Relaxed point defects in ThUCu4Si4 (P4/mmm)

Each is one defect in a periodic cell, named by the atoms that it adds and removes. Nearby atoms may have rearranged, and its site needn't be the most stable one. Unless it was free, the lattice is the bulk crystal's, which may come from another functional.

One interstitial Co atom (CoCu32Si32Th8U8, net moment 1.1 μB), relaxed in r2SCAN with the lattice free:
81
Lattice="-4.0742 -4.0884 -9.8754 0 0 19.7509 -16.2584 -0.0378 -9.8755" pbc="T T T"
Th -20.315 -4.119 -19.728
Cu -18.286 -4.119 -17.313
Co -18.286 -4.119 -14.818
Si -12.184 -4.102 -13.631
Cu -18.286 -4.119 -12.322
Cu -14.194 -4.102 -12.334
Cu -16.228 -2.053 -12.349
Si -14.215 -2.064 -11.071
Th -20.315 -4.119 -9.908
Th -8.123 -4.091 -9.885
Si -18.283 -2.085 -8.689
Si -10.146 -2.062 -8.664
Si -14.216 -2.087 -8.646
Cu -18.286 -4.119 -7.424
Cu -10.161 -4.095 -7.41
Cu -16.27 -2.096 -7.411
Cu -12.164 -2.091 -7.396
Cu -8.12 -2.056 -7.398
Si -8.13 -4.097 -6.129
Si -4.088 -4.083 -6.144
Si -12.152 -0.028 -6.144
U -14.205 -2.308 -4.942
U -18.27 -2.073 -4.942
U -10.148 -2.074 -4.942
U -6.092 -2.038 -4.942
Si -8.13 -4.097 -3.756
Si -4.088 -4.083 -3.741
Si -12.152 -0.028 -3.741
Cu -18.286 -4.119 -2.461
Cu -10.161 -4.095 -2.475
Cu -16.27 -2.096 -2.473
Cu -12.164 -2.091 -2.488
Cu -8.12 -2.056 -2.486
Cu -4.076 -2.02 -2.488
Cu -6.078 -0.016 -2.475
Si -18.283 -2.085 -1.196
Si -14.216 -2.087 -1.239
Si -10.146 -2.062 -1.22
Si -6.094 -2.049 -1.22
Si -2.024 -2.025 -1.239
Th -8.123 -4.091 0
Th -12.183 -0.03 -0.032
Th -8.117 -0.021 0
Si -14.215 -2.064 1.187
Si -10.157 -2.078 1.193
Si -6.082 -2.033 1.193
Cu -14.194 -4.102 2.45
Cu -6.079 -4.046 2.446
Cu -12.19 -2.079 2.447
Cu -8.12 -2.056 2.442
Cu -4.05 -2.032 2.447
Cu -10.16 -0.066 2.446
Cu -2.046 -0.009 2.45
Cu -16.228 -2.053 2.464
Si -12.184 -4.102 3.747
Si -8.123 -4.05 3.741
Si -4.042 -4.052 3.739
Si -12.197 -0.059 3.739
Si -8.116 -0.061 3.741
U -14.228 -2.076 4.933
U -10.163 -2.083 4.933
U -6.077 -2.028 4.933
Si -8.123 -4.05 6.126
Si -4.042 -4.052 6.127
Si -12.197 -0.059 6.127
Si -8.116 -0.061 6.126
Cu -6.079 -4.046 7.42
Cu -12.19 -2.079 7.419
Cu -8.12 -2.056 7.425
Cu -4.05 -2.032 7.419
Cu -10.16 -0.066 7.42
Cu -2.046 -0.009 7.417
Si -10.157 -2.078 8.674
Si -6.082 -2.033 8.674
Th -12.183 -0.03 9.899
Th -8.117 -0.021 9.866
Si -6.094 -2.049 11.087
Si -2.024 -2.025 11.105
Cu -6.078 -0.016 12.341
Cu -4.076 -2.02 12.355
U -2.035 -1.803 14.809
